Relaxed surfaces of CaTeBr2Na2 (Ibam)

Miller indices refer to the conventional cell with roughly a = 12.2 Å, b = 18.3 Å, c = 6.2 Å. A slab's termination, or an adsorbate's site, needn't be the most stable one. Unless it was free, the lattice is the bulk crystal's, which may come from another functional.

A (010) slab (16 Br, 8 Ca, 16 Na and 8 Te atoms), relaxed in r2SCAN with the first 16 atoms held:
48
Lattice="6.1928 0 0 0 12.2251 0 0 0 30.4275" pbc="T T F"
Na 0 1.467 13.709
Br 3.096 1.48 13.723
Te 0 4.516 13.727
Ca 3.096 4.575 13.712
Ca 0 7.65 13.712
Te 3.096 7.71 13.727
Br 0 10.745 13.723
Na 3.096 10.758 13.709
Na 3.096 1.53 16.7
Br 3.096 4.587 16.736
Br 0 7.638 16.736
Na 0 10.695 16.7
Br 0 1.525 16.762
Na 0 4.583 16.798
Na 3.096 7.643 16.798
Br 3.096 10.7 16.762
Br 3.096 1.46 7.502
Br 0 4.501 7.527
Br 3.096 7.724 7.527
Br 0 10.765 7.502
Na 3.096 4.487 7.578
Na 0 7.738 7.578
Na 0 1.481 7.664
Na 3.096 10.745 7.664
Na 3.096 1.466 10.532
Na 0 10.759 10.532
Br 0 1.487 10.605
Te 3.096 4.526 10.584
Ca 0 4.563 10.581
Te 0 7.699 10.584
Ca 3.096 7.662 10.581
Br 3.096 10.739 10.605
Br 0 4.612 19.739
Br 3.096 7.613 19.739
Te 3.096 1.58 19.759
Na 3.096 4.644 19.793
Na 0 7.581 19.793
Te 0 10.645 19.759
Ca 0 1.548 19.854
Ca 3.096 10.677 19.854
Na 0 4.648 22.743
Na 3.096 7.577 22.743
Ca 3.096 1.559 22.823
Br 3.096 4.632 22.804
Br 0 7.593 22.804
Ca 0 10.666 22.823
Te 0 1.589 23.08
Te 3.096 10.636 23.08

A (100) slab (16 Br, 8 Ca, 16 Na and 8 Te atoms), relaxed in r2SCAN:
48
Lattice="6.1928 0 0 0 18.3805 0 0 0 24.3265" pbc="T T F"
Te 0 1.6 7.273
Te 3.096 16.781 7.273
Ca 3.096 1.571 7.557
Br 3.096 4.69 7.595
Br 0 13.69 7.595
Ca 0 16.809 7.557
Na 0 4.697 7.696
Br 0 7.708 7.712
Br 3.096 10.672 7.712
Na 3.096 13.684 7.696
Na 3.096 7.681 7.813
Na 0 10.699 7.813
Ca 0 1.571 10.478
Ca 3.096 16.81 10.478
Te 3.096 1.57 10.624
Na 3.096 4.657 10.618
Na 0 7.666 10.634
Na 3.096 10.715 10.634
Na 0 13.723 10.618
Te 0 16.811 10.624
Br 0 4.582 10.654
Br 3.096 7.62 10.734
Br 0 10.761 10.734
Br 3.096 13.798 10.654
Br 0 1.57 13.592
Br 3.096 16.81 13.592
Na 3.096 1.525 13.693
Na 0 4.533 13.709
Br 3.096 4.608 13.672
Te 0 7.62 13.702
Te 3.096 10.76 13.702
Br 0 13.773 13.672
Na 3.096 13.848 13.709
Na 0 16.856 13.693
Ca 3.096 7.619 13.848
Ca 0 10.761 13.848
Na 0 1.509 16.513
Na 3.096 16.871 16.513
Br 3.096 1.482 16.614
Na 3.096 4.494 16.63
Na 0 13.887 16.63
Br 0 16.899 16.614
Br 0 4.5 16.732
Br 3.096 13.881 16.732
Ca 0 7.619 16.77
Ca 3.096 10.762 16.77
Te 3.096 7.59 17.054
Te 0 10.79 17.054

A (010) slab (16 Br, 8 Ca, 16 Na and 8 Te atoms), relaxed in r2SCAN:
48
Lattice="6.1928 0 0 0 12.2251 0 0 0 33.498" pbc="T T F"
Br 0 1.561 7.441
Br 3.096 10.664 7.441
Na 3.096 1.278 7.516
Na 0 10.947 7.516
Ca 0 1.612 10.472
Te 3.096 1.632 10.494
Te 0 10.593 10.494
Ca 3.096 10.613 10.472
Br 0 4.661 10.714
Br 3.096 7.564 10.714
Na 3.096 4.683 10.852
Na 0 7.542 10.852
Te 0 1.582 13.639
Te 3.096 10.643 13.639
Ca 3.096 1.536 13.661
Na 0 4.635 13.741
Na 3.096 7.59 13.741
Ca 0 10.689 13.661
Br 3.096 4.614 13.822
Br 0 7.611 13.822
Na 0 1.533 16.714
Br 3.096 1.53 16.69
Br 0 10.696 16.69
Na 3.096 10.692 16.714
Br 0 4.583 16.808
Na 3.096 4.58 16.784
Na 0 7.645 16.784
Br 3.096 7.642 16.808
Br 0 1.498 19.676
Br 3.096 10.727 19.676
Na 3.096 1.477 19.757
Ca 0 4.576 19.837
Ca 3.096 7.649 19.837
Na 0 10.748 19.757
Te 3.096 4.531 19.859
Te 0 7.694 19.859
Na 0 1.429 22.646
Na 3.096 10.796 22.646
Br 3.096 1.452 22.784
Br 0 10.774 22.784
Te 0 4.481 23.004
Ca 3.096 4.5 23.026
Ca 0 7.725 23.026
Te 3.096 7.744 23.004
Na 0 4.834 25.982
Na 3.096 7.391 25.982
Br 3.096 4.551 26.057
Br 0 7.674 26.057

A (310) slab (24 Br, 12 Ca, 24 Na and 12 Te atoms), relaxed in r2SCAN with the first 28 atoms held:
72
Lattice="6.1928 0 0 3.0964 28.2401 0 0 0 27.9747" pbc="T T F"
Ca 6.193 16.487 11.848
Te 3.096 16.489 11.909
Ca 3.096 3.815 12.149
Te 6.193 3.813 12.088
Br 6.193 19.442 12.49
Na 3.096 19.501 12.508
Te 3.096 6.885 12.769
Ca 6.193 6.858 12.823
Br 3.096 22.419 13.104
Na 6.193 22.436 13.094
Br 6.193 9.807 13.49
Na 3.096 9.868 13.499
Na 3.096 25.471 13.767
Br 6.193 25.482 13.783
Br 3.096 12.764 14.192
Na 6.193 12.775 14.207
Na 3.096 0.138 14.476
Br 6.193 0.2 14.485
Na 3.096 15.811 14.88
Br 6.193 15.828 14.871
Te 3.096 3.121 15.206
Ca 6.193 3.149 15.151
Na 6.193 18.745 15.467
Br 3.096 18.805 15.485
Ca 3.096 6.192 15.826
Te 6.193 6.194 15.887
Ca 3.096 21.759 16.127
Te 6.193 21.758 16.066
Br 6.193 11.334 7.464
Na 3.096 11.39 7.605
Te 3.096 14.332 7.959
Ca 6.193 14.217 8.226
Te 6.193 17.327 8.713
Ca 3.096 17.293 8.944
Br 3.096 4.646 9.162
Na 6.193 4.815 9.263
Br 3.096 20.265 9.566
Na 6.193 20.252 9.659
Br 6.193 7.62 9.843
Na 3.096 7.471 9.854
Br 6.193 23.17 10.238
Na 6.193 10.479 10.338
Na 3.096 23.149 10.308
Br 3.096 10.505 10.394
Br 3.096 26.066 10.874
Na 6.193 26.076 10.966
Ca 3.096 13.489 11.066
Te 6.193 13.427 11.22
Br 3.096 0.768 11.504
Na 6.193 0.71 11.631
Na 6.193 9.296 16.344
Br 3.096 9.239 16.471
Te 3.096 24.82 16.755
Ca 6.193 24.757 16.909
Na 3.096 12.17 17.008
Br 6.193 12.181 17.101
Br 6.193 27.741 17.581
Na 3.096 27.767 17.637
Br 3.096 15.076 17.737
Na 6.193 15.098 17.667
Br 6.193 2.386 18.132
Na 3.096 2.535 18.12
Na 3.096 17.995 18.316
Br 6.193 17.982 18.409
Na 6.193 5.191 18.712
Br 3.096 5.361 18.813
Ca 6.193 20.954 19.031
Te 3.096 20.92 19.262
Ca 3.096 24.029 19.748
Te 6.193 23.914 20.016
Na 6.193 26.857 20.37
Br 3.096 26.913 20.51

A (001) slab (32 Br, 16 Ca, 32 Na and 16 Te atoms), relaxed in r2SCAN:
96
Lattice="12.2251 0 0 0 18.3805 0 0 0 24.3092" pbc="T T F"
Te 1.573 1.537 7.34
Te 7.685 7.653 7.34
Te 4.54 10.727 7.34
Te 10.652 16.844 7.34
Br 7.634 1.608 7.523
Br 10.684 4.505 7.534
Br 4.572 4.685 7.534
Br 1.522 7.582 7.523
Br 10.703 10.798 7.523
Br 7.653 13.695 7.534
Br 1.541 13.875 7.534
Br 4.591 16.773 7.523
Ca 10.71 1.531 7.639
Na 4.62 1.581 7.604
Na 1.528 4.588 7.65
Na 7.641 4.602 7.65
Na 10.733 7.609 7.604
Ca 4.598 7.659 7.639
Ca 7.627 10.721 7.639
Na 1.492 10.771 7.604
Na 4.584 13.778 7.65
Na 10.697 13.792 7.65
Ca 1.515 16.85 7.639
Na 7.605 16.8 7.604
Ca 1.541 1.553 10.51
Ca 7.653 7.637 10.51
Ca 4.572 10.743 10.51
Ca 10.684 16.828 10.51
Br 4.632 1.58 10.606
Na 7.587 1.562 10.57
Br 1.526 4.568 10.627
Na 4.582 4.568 10.588
Br 7.639 4.622 10.627
Na 10.695 4.623 10.588
Na 1.475 7.628 10.57
Br 10.745 7.61 10.606
Br 1.48 10.77 10.606
Na 10.751 10.752 10.57
Na 1.53 13.758 10.588
Br 4.586 13.758 10.627
Na 7.643 13.813 10.588
Br 10.699 13.812 10.627
Na 4.638 16.818 10.57
Br 7.593 16.8 10.606
Te 10.632 1.564 10.67
Te 4.52 7.627 10.67
Te 7.705 10.754 10.67
Te 1.593 16.817 10.67
Te 1.593 1.564 13.639
Te 7.705 7.627 13.639
Te 4.52 10.754 13.639
Te 10.632 16.817 13.639
Na 4.638 1.562 13.739
Br 7.593 1.58 13.703
Na 1.53 4.623 13.721
Br 4.586 4.622 13.682
Na 7.643 4.568 13.721
Br 10.699 4.568 13.682
Br 1.48 7.61 13.703
Na 10.751 7.628 13.739
Na 1.475 10.752 13.739
Br 10.745 10.77 13.703
Br 1.526 13.812 13.682
Na 4.582 13.813 13.721
Br 7.639 13.758 13.682
Na 10.695 13.758 13.721
Br 4.632 16.8 13.703
Na 7.587 16.818 13.739
Ca 10.684 1.553 13.8
Ca 4.572 7.637 13.8
Ca 7.653 10.743 13.8
Ca 1.541 16.828 13.8
Ca 1.515 1.531 16.671
Na 7.605 1.581 16.705
Na 4.584 4.602 16.659
Na 10.697 4.588 16.659
Na 1.492 7.609 16.705
Ca 7.627 7.659 16.671
Ca 4.598 10.721 16.671
Na 10.733 10.771 16.705
Na 1.528 13.792 16.659
Na 7.641 13.778 16.659
Na 4.62 16.8 16.705
Ca 10.71 16.85 16.671
Br 4.591 1.608 16.786
Br 1.541 4.505 16.775
Br 7.653 4.685 16.775
Br 10.703 7.582 16.786
Br 1.522 10.798 16.786
Br 4.572 13.695 16.775
Br 10.684 13.875 16.775
Br 7.634 16.773 16.786
Te 10.652 1.537 16.969
Te 4.54 7.653 16.969
Te 7.685 10.727 16.969
Te 1.573 16.844 16.969

A (110) slab (16 Br, 8 Ca, 16 Na and 8 Te atoms), relaxed in r2SCAN:
48
Lattice="6.1928 0 0 3.0964 11.0374 0 0 0 34.6566" pbc="T T F"
Br 6.193 10.021 7.552
Na 3.096 10.117 7.723
Br 6.193 5.57 8.376
Na 3.096 5.525 8.585
Na 3.096 1.265 9.344
Br 6.193 1.425 9.343
Ca 6.193 8.117 9.941
Te 3.096 8.145 9.982
Br 3.096 3.845 10.93
Na 6.193 3.89 10.853
Ca 3.096 10.707 11.839
Te 6.193 10.676 11.834
Ca 3.096 6.404 12.632
Te 6.193 6.363 12.634
Na 3.096 2.177 13.55
Br 6.193 2.169 13.511
Te 3.096 8.941 14.44
Ca 6.193 8.943 14.403
Br 3.096 4.665 15.194
Na 6.193 4.684 15.202
Br 3.096 0.453 16.059
Na 6.193 0.512 16.069
Na 3.096 7.253 16.983
Br 6.193 7.256 16.976
Na 3.096 3.045 17.674
Br 6.193 3.042 17.681
Br 3.096 9.845 18.597
Na 6.193 9.786 18.587
Br 3.096 5.633 19.463
Na 6.193 5.614 19.455
Te 3.096 1.357 20.217
Ca 6.193 1.355 20.254
Na 3.096 8.121 21.107
Br 6.193 8.129 21.145
Ca 3.096 3.894 22.025
Te 6.193 3.935 22.023
Ca 6.193 10.628 22.817
Te 3.096 10.66 22.822
Br 3.096 6.453 23.727
Na 6.193 6.408 23.804
Te 3.096 2.153 24.674
Ca 6.193 2.181 24.715
Br 6.193 8.873 25.313
Na 3.096 9.033 25.312
Na 3.096 4.773 26.071
Br 6.193 4.727 26.281
Na 3.096 0.181 26.934
Br 6.193 0.277 27.105

A (100) slab (16 Br, 8 Ca, 16 Na and 8 Te atoms), relaxed in r2SCAN:
48
Lattice="6.1928 0 0 0 18.3805 0 0 0 24.3102" pbc="T T F"
Te 3.096 7.642 7.416
Te 0 10.738 7.416
Br 3.096 1.606 7.525
Br 0 16.775 7.525
Na 0 1.602 7.59
Br 0 4.682 7.6
Br 3.096 13.698 7.6
Na 3.096 16.779 7.59
Na 3.096 4.6 7.701
Ca 0 7.672 7.713
Ca 3.096 10.709 7.713
Na 0 13.781 7.701
Na 3.096 7.63 10.549
Na 0 10.75 10.549
Te 0 1.579 10.59
Ca 3.096 1.554 10.581
Na 0 4.641 10.613
Na 3.096 13.739 10.613
Ca 0 16.826 10.581
Te 3.096 16.802 10.59
Br 3.096 4.607 10.66
Br 0 7.646 10.695
Br 3.096 10.734 10.695
Br 0 13.773 10.66
Br 3.096 7.646 13.615
Br 0 10.734 13.615
Ca 0 1.554 13.729
Te 3.096 1.579 13.72
Br 0 4.607 13.65
Na 3.096 4.641 13.697
Na 0 13.739 13.697
Br 3.096 13.773 13.65
Te 0 16.802 13.72
Ca 3.096 16.826 13.729
Na 0 7.63 13.761
Na 3.096 10.75 13.761
Na 0 4.6 16.609
Ca 3.096 7.672 16.597
Ca 0 10.709 16.597
Na 3.096 13.781 16.609
Na 3.096 1.602 16.721
Br 3.096 4.682 16.71
Br 0 13.698 16.71
Na 0 16.779 16.721
Br 0 1.606 16.785
Br 3.096 16.775 16.785
Te 0 7.642 16.894
Te 3.096 10.738 16.894

A (310) slab (24 Br, 12 Ca, 24 Na and 12 Te atoms), relaxed in r2SCAN with the first 36 atoms held:
72
Lattice="6.1928 0 0 3.0964 28.2401 0 0 0 29.1664" pbc="T T F"
Te 3.096 5.768 11.823
Ca 6.193 5.795 11.769
Na 6.193 21.391 12.084
Br 3.096 21.451 12.102
Ca 3.096 8.838 12.444
Te 6.193 8.84 12.504
Ca 3.096 24.405 12.744
Te 6.193 24.404 12.684
Br 3.096 11.792 13.086
Na 6.193 11.852 13.104
Ca 6.193 27.448 13.419
Te 3.096 27.476 13.365
Na 3.096 14.786 13.69
Br 6.193 14.77 13.7
Br 3.096 2.157 14.086
Na 6.193 2.219 14.095
Br 3.096 17.833 14.379
Na 6.193 17.822 14.363
Na 3.096 5.126 14.803
Br 6.193 5.115 14.788
Na 3.096 20.729 15.072
Br 6.193 20.791 15.081
Br 3.096 8.178 15.467
Na 6.193 8.162 15.476
Ca 6.193 23.74 15.747
Te 3.096 23.712 15.802
Na 3.096 11.096 16.063
Br 6.193 11.156 16.081
Ca 3.096 26.783 16.422
Te 6.193 26.784 16.483
Te 3.096 14.108 16.662
Ca 6.193 14.11 16.723
Br 6.193 1.497 17.064
Na 3.096 1.557 17.082
Te 6.193 17.18 17.343
Ca 3.096 17.153 17.397
Br 6.193 0.694 7.598
Na 3.096 0.811 7.751
Br 3.096 3.614 8.138
Na 6.193 3.522 8.233
Te 6.193 6.561 8.608
Ca 3.096 6.547 8.85
Te 3.096 9.647 9.298
Ca 6.193 9.561 9.525
Na 3.096 12.581 10.249
Br 6.193 12.584 10.157
Na 6.193 0.124 10.41
Br 3.096 0.013 10.481
Br 3.096 15.527 10.835
Na 6.193 15.485 10.899
Na 3.096 2.823 11.114
Br 6.193 2.92 11.175
Br 6.193 18.447 11.463
Na 3.096 18.441 11.563
Na 6.193 4.507 17.604
Br 3.096 4.501 17.704
Br 3.096 20.028 17.992
Na 6.193 20.125 18.052
Br 6.193 7.421 18.331
Na 3.096 7.463 18.268
Br 6.193 22.934 18.685
Na 3.096 22.824 18.756
Na 6.193 10.367 18.917
Br 3.096 10.364 19.01
Ca 3.096 13.387 19.642
Te 6.193 13.301 19.868
Ca 6.193 16.401 20.316
Te 3.096 16.387 20.559
Na 3.096 19.426 20.934
Br 6.193 19.334 21.029
Na 6.193 22.137 21.415
Br 3.096 22.254 21.568

A (110) slab (16 Br, 8 Ca, 16 Na and 8 Te atoms), relaxed in r2SCAN:
48
Lattice="6.1928 0 0 3.0964 11.0374 0 0 0 36.1057" pbc="T T F"
Br 3.096 9.808 7.588
Na 6.193 9.843 7.769
Na 6.193 1.127 9.239
Br 3.096 1.253 9.188
Na 3.096 8.321 10.034
Br 6.193 8.22 10.084
Te 6.193 3.839 10.613
Ca 3.096 3.677 10.896
Na 6.193 10.582 11.743
Br 3.096 10.653 11.814
Te 3.096 6.412 12.419
Ca 6.193 6.377 12.448
Ca 6.193 2.167 13.343
Te 3.096 2.056 13.483
Br 6.193 8.881 14.242
Na 3.096 8.926 14.27
Ca 3.096 4.738 15.094
Te 6.193 4.713 15.135
Na 3.096 0.348 15.993
Br 6.193 0.392 15.951
Br 3.096 7.234 16.772
Na 6.193 7.285 16.804
Br 3.096 3.025 17.666
Na 6.193 2.971 17.659
Na 3.096 9.83 18.446
Br 6.193 9.776 18.44
Na 3.096 5.516 19.302
Br 6.193 5.567 19.333
Na 3.096 1.416 20.113
Br 6.193 1.372 20.154
Te 3.096 8.089 20.971
Ca 6.193 8.063 21.011
Na 6.193 3.875 21.835
Br 3.096 3.92 21.864
Te 6.193 10.746 22.623
Ca 3.096 10.634 22.763
Ca 3.096 6.424 23.658
Te 6.193 6.389 23.686
Br 6.193 2.148 24.292
Na 3.096 2.219 24.362
Ca 6.193 9.124 25.21
Te 3.096 8.962 25.493
Br 3.096 4.581 26.021
Na 6.193 4.48 26.072
Br 3.096 0.511 26.918
Na 6.193 0.637 26.867
Na 3.096 2.958 28.337
Br 6.193 2.993 28.518

A (010) slab (24 Br, 12 Ca, 24 Na and 12 Te atoms), relaxed in r2SCAN with the first 24 atoms held:
72
Lattice="6.1928 0 0 0 12.2251 0 0 0 39.6177" pbc="T T F"
Na 3.096 1.53 16.7
Br 3.096 4.587 16.736
Br 0 7.638 16.736
Na 0 10.695 16.7
Br 0 1.525 16.762
Na 0 4.583 16.798
Na 3.096 7.643 16.798
Br 3.096 10.7 16.762
Ca 0 1.538 19.786
Te 3.096 1.597 19.771
Br 0 4.632 19.775
Na 3.096 4.645 19.789
Na 0 7.58 19.789
Br 3.096 7.593 19.775
Te 0 10.628 19.771
Ca 3.096 10.687 19.786
Ca 3.096 1.538 22.903
Te 0 1.597 22.918
Na 0 4.645 22.899
Br 3.096 4.632 22.913
Br 0 7.593 22.913
Na 3.096 7.58 22.899
Te 3.096 10.628 22.918
Ca 0 10.687 22.903
Br 3.096 1.457 7.49
Br 0 4.498 7.521
Br 3.096 7.727 7.521
Br 0 10.768 7.49
Na 3.096 4.482 7.576
Na 0 7.743 7.576
Na 0 1.479 7.657
Na 3.096 10.747 7.657
Na 3.096 1.468 10.518
Na 0 10.757 10.518
Br 0 1.485 10.597
Te 3.096 4.525 10.582
Ca 0 4.563 10.573
Te 0 7.7 10.582
Ca 3.096 7.662 10.573
Br 3.096 10.74 10.597
Na 0 1.464 13.708
Br 3.096 1.487 13.717
Te 0 4.517 13.716
Ca 3.096 4.573 13.716
Ca 0 7.652 13.716
Te 3.096 7.708 13.716
Br 0 10.738 13.717
Na 3.096 10.761 13.708
Br 3.096 1.532 25.927
Na 3.096 4.598 25.903
Na 0 7.628 25.903
Br 0 10.693 25.927
Na 0 1.542 25.974
Br 0 4.588 25.998
Br 3.096 7.638 25.998
Na 3.096 10.683 25.974
Br 0 1.501 28.932
Br 3.096 10.725 28.932
Na 3.096 1.47 28.99
Te 3.096 4.533 28.97
Te 0 7.692 28.97
Na 0 10.755 28.99
Ca 0 4.562 29.075
Ca 3.096 7.663 29.075
Na 0 1.463 31.942
Na 3.096 10.762 31.942
Br 3.096 1.479 32.005
Ca 3.096 4.552 32.033
Ca 0 7.673 32.033
Br 0 10.746 32.005
Te 0 4.523 32.296
Te 3.096 7.702 32.296

A (100) slab (24 Br, 12 Ca, 24 Na and 12 Te atoms), relaxed in r2SCAN with the first 24 atoms held:
72
Lattice="6.1928 0 0 0 18.3805 0 0 0 30.439" pbc="T T F"
Te 0 7.617 13.623
Te 3.096 10.764 13.623
Br 0 1.569 13.739
Na 0 4.546 13.689
Br 3.096 4.608 13.694
Ca 3.096 7.632 13.682
Ca 0 10.749 13.682
Br 0 13.772 13.694
Na 3.096 13.834 13.689
Br 3.096 16.812 13.739
Na 3.096 1.555 13.752
Na 0 16.826 13.752
Na 0 1.555 16.687
Br 3.096 1.569 16.7
Na 3.096 4.546 16.75
Br 0 4.608 16.745
Na 0 13.834 16.75
Br 3.096 13.772 16.745
Br 0 16.812 16.7
Na 3.096 16.826 16.687
Ca 0 7.632 16.757
Te 3.096 7.617 16.816
Ca 3.096 10.749 16.757
Te 0 10.764 16.816
Te 0 1.591 7.338
Te 3.096 16.79 7.338
Ca 3.096 1.567 7.614
Br 3.096 4.67 7.598
Br 0 7.7 7.64
Br 3.096 10.681 7.64
Br 0 13.71 7.598
Ca 0 16.814 7.614
Na 0 4.683 7.696
Na 3.096 7.674 7.728
Na 0 10.706 7.728
Na 3.096 13.697 7.696
Ca 0 1.569 10.551
Na 3.096 4.648 10.628
Br 3.096 7.613 10.627
Na 0 7.658 10.566
Na 3.096 10.723 10.566
Br 0 10.767 10.627
Na 0 13.732 10.628
Ca 3.096 16.811 10.551
Te 3.096 1.565 10.689
Br 0 4.569 10.65
Br 3.096 13.811 10.65
Te 0 16.816 10.689
Te 0 1.565 19.75
Te 3.096 16.816 19.75
Na 0 4.648 19.811
Br 3.096 4.569 19.789
Br 0 7.613 19.812
Br 3.096 10.767 19.812
Na 3.096 13.732 19.811
Br 0 13.811 19.789
Ca 3.096 1.569 19.888
Na 3.096 7.658 19.873
Na 0 10.723 19.873
Ca 0 16.811 19.888
Na 3.096 4.683 22.743
Na 0 7.674 22.711
Na 3.096 10.706 22.711
Na 0 13.697 22.743
Ca 0 1.567 22.825
Br 0 4.67 22.841
Br 3.096 7.7 22.799
Br 0 10.681 22.799
Br 3.096 13.71 22.841
Ca 3.096 16.814 22.825
Te 3.096 1.591 23.101
Te 0 16.79 23.101
